Relaxed point defects in K4Ba4Pt15 (R3m)

Each is one defect in a periodic cell, named by the atoms that it adds and removes. Nearby atoms may have rearranged, and its site needn't be the most stable one. Unless it was free, the lattice is the bulk crystal's, which may come from another functional.

One interstitial H atom (Ba4HK4Pt15), relaxed in r2SCAN with the lattice free:
24
Lattice="-5.525 -3.1899 -4.6468 -5.525 3.1899 4.6468 -11.05 6.3797 -4.6469" pbc="T T T"
Ba -10.994 3.024 -5.81
Pt -13.755 4.743 -5.245
K -10.994 6.338 -4.624
Pt -15.168 3.928 -3.074
Pt -6.854 -0.814 -2.926
Pt -12.396 3.929 -2.926
Pt -9.592 3.929 -2.926
Pt -19.257 6.328 -2.926
Pt -13.781 6.328 -2.926
Pt -10.994 1.559 -2.785
Ba -10.994 6.338 -1.265
Ba -8.125 1.614 -1.163
Ba -2.813 1.614 -1.163
Pt -10.994 3.146 -0.598
Pt -13.758 7.933 -0.598
K -5.469 0.028 -0.033
K -13.817 4.708 -0.033
K -8.171 4.708 -0.033
H -5.469 3.148 0.92
Pt -10.994 4.777 1.573
Pt -12.345 7.118 1.573
Pt -9.609 2.376 1.72
Pt -6.855 2.347 1.862
Pt -4.083 2.347 1.862
